Relaxed structures from a DFT study of the aqueous equilibrium [Ge(HPO4)(OH)3]⁻ + H2O ⇌ [Ge(HPO4)(OH)4]²⁻ + H⁺; ligand, in any protonation state: phosphate

They can include metastable forms and fragments. Learned potentials proposed many of the starting structures.

A dissolved species (1 Ge, 5 H, 8 O and 1 P atoms, charge -2, singlet), relaxed in B3LYP-D4 in a continuum of water:
15
pbc="F F F"
Ge 0.593 -0.002 0.774
O -0.892 -0.511 -2.397
P -1.091 0.953 -1.707
O 0.173 1.098 -0.784
O -2.34 0.914 -0.845
O -1.077 1.962 -2.819
O -1.033 0.305 1.504
O 1.171 -0.999 2.254
O 2.002 1.12 0.976
O 0.706 -1.408 -0.396
H -0.377 -1.092 -1.785
H -1.645 0.598 0.786
H 0.453 -1.555 2.59
H 2.499 0.852 1.764
H 0.858 -2.236 0.085

A dissolved species (1 Ge, 3 H, 7 O and 1 P atoms, charge -2, singlet), relaxed in B3LYP-D4 in a continuum of water:
12
pbc="F F F"
Ge -0.544 -0.101 -0.14
O 1.012 1.161 -0.112
P 1.977 0.128 0.621
O 0.822 -1.032 0.695
O 3.115 -0.328 -0.256
O 2.359 0.571 2.01
O -1.667 -1.548 0.01
O -1.502 1.105 0.805
O -0.671 0.027 -1.937
H -2.484 -1.412 -0.494
H -2.358 0.72 1.054
H -0.06 0.709 -2.256

A dissolved species (1 Ge, 5 H, 8 O and 1 P atoms, charge -2, singlet), relaxed in B3LYP-D4 in a continuum of water:
15
pbc="F F F"
Ge -0.925 0.446 0.612
O 1.38 -2.044 -0.562
P 1.489 -0.625 -1.075
O 0.957 0.372 0.013
O 0.861 -0.328 -2.414
O 3.059 -0.233 -1.242
O -0.846 -1.298 1.111
O -2.645 0.672 1.307
O -0.324 1.772 1.696
O -1.462 0.784 -1.089
H -0.068 -1.723 0.691
H 3.596 -0.481 -0.472
H -3.262 0.04 0.912
H -0.742 0.546 -1.713
H -1.068 2.1 2.225

A dissolved species (1 Ge, 3 H, 7 O and 1 P atoms, charge -2, singlet), relaxed in B3LYP-D4 in a continuum of water:
12
pbc="F F F"
Ge 0.285 0.369 -0.298
O -0.441 -0.3 1.283
P -1.355 -1.484 0.616
O -2.819 -1.21 0.848
O -0.891 -1.114 -0.864
O -0.864 -2.839 1.057
O 1.701 -0.49 -1.021
O -0.623 1.481 -1.391
O 1.201 1.738 0.539
H -0.309 2.391 -1.27
H 2.506 0.029 -0.861
H 1.608 1.429 1.362

A dissolved species (1 Ge, 7 H, 9 O and 1 P atoms, charge -2, singlet), relaxed in B3LYP-D4 in a continuum of water:
18
pbc="F F F"
Ge 0 0.217 0.916
O -0.057 -1.393 -0.155
P -0.414 -1.603 -1.67
O -0.41 -3.058 -2.035
O -1.942 -1.077 -1.798
O 0.47 -0.696 -2.52
O 1.665 -0.407 1.492
O -1.513 0.804 -0.036
O 1.145 1.101 -0.798
O -1.016 -0.481 2.288
O 0.244 1.897 1.714
H -2.005 -0.25 -1.24
H 2.023 0.255 2.101
H -1.527 1.771 -0.085
H 0.962 0.466 -1.57
H 2.085 0.984 -0.586
H -0.446 -1.008 2.867
H 0.736 2.478 1.116

A dissolved species with 12 outer waters (1 Ge, 29 H, 20 O and 1 P atoms, charge -2, singlet), relaxed in B3LYP-D4 in a continuum of water:
51
pbc="F F F"
Ge 2.052 -0.534 1.601
O 0.083 -1.2 -1.25
P -0.512 -0.157 -0.161
O 0.747 0.447 0.526
O -1.333 -0.931 0.86
O -1.273 0.89 -0.934
O 0.736 -1.119 2.704
O 3.386 -1.375 2.606
O 2.835 1.09 1.787
O 2.385 -1.504 0.092
H 0.959 -1.546 -0.936
H -0.13 -1.078 2.235
H 3.038 -2.154 3.078
H 3.622 1.053 2.375
H 2.996 -2.232 0.284
O -2.034 -2.544 -2.593
H -2.505 -2.741 -1.748
H -1.186 -2.172 -2.277
O 3.4 2.364 -0.589
H 3.205 1.923 0.273
H 4.192 2.896 -0.424
O -2.396 1.603 -4.754
H -2.744 0.986 -4.064
H -2.235 1.045 -5.53
O -3.184 0.011 -2.64
H -2.521 0.382 -2
H -2.847 -0.905 -2.783
O 1.396 3.882 -1.856
H 2.074 3.342 -1.394
H 0.869 3.233 -2.373
O -5.022 -0.628 -0.712
H -4.471 -0.342 -1.484
H -5.943 -0.605 -1.011
O -0.059 1.889 -3.164
H -0.792 1.896 -3.817
H -0.472 1.503 -2.353
O 4.968 0.538 3.578
H 5.833 0.493 3.145
H 4.513 -0.312 3.34
O -3.217 -2.719 -0.077
H -2.527 -2.119 0.296
H -3.973 -2.119 -0.247
O -3.705 0.315 1.627
H -2.833 -0.086 1.407
H -4.264 0.065 0.864
O 1.63 -3.381 3.923
H 1.469 -4.148 3.353
H 1.14 -2.638 3.494
O 1.166 3.196 2.481
H 1.721 3.797 2.999
H 1.763 2.449 2.245
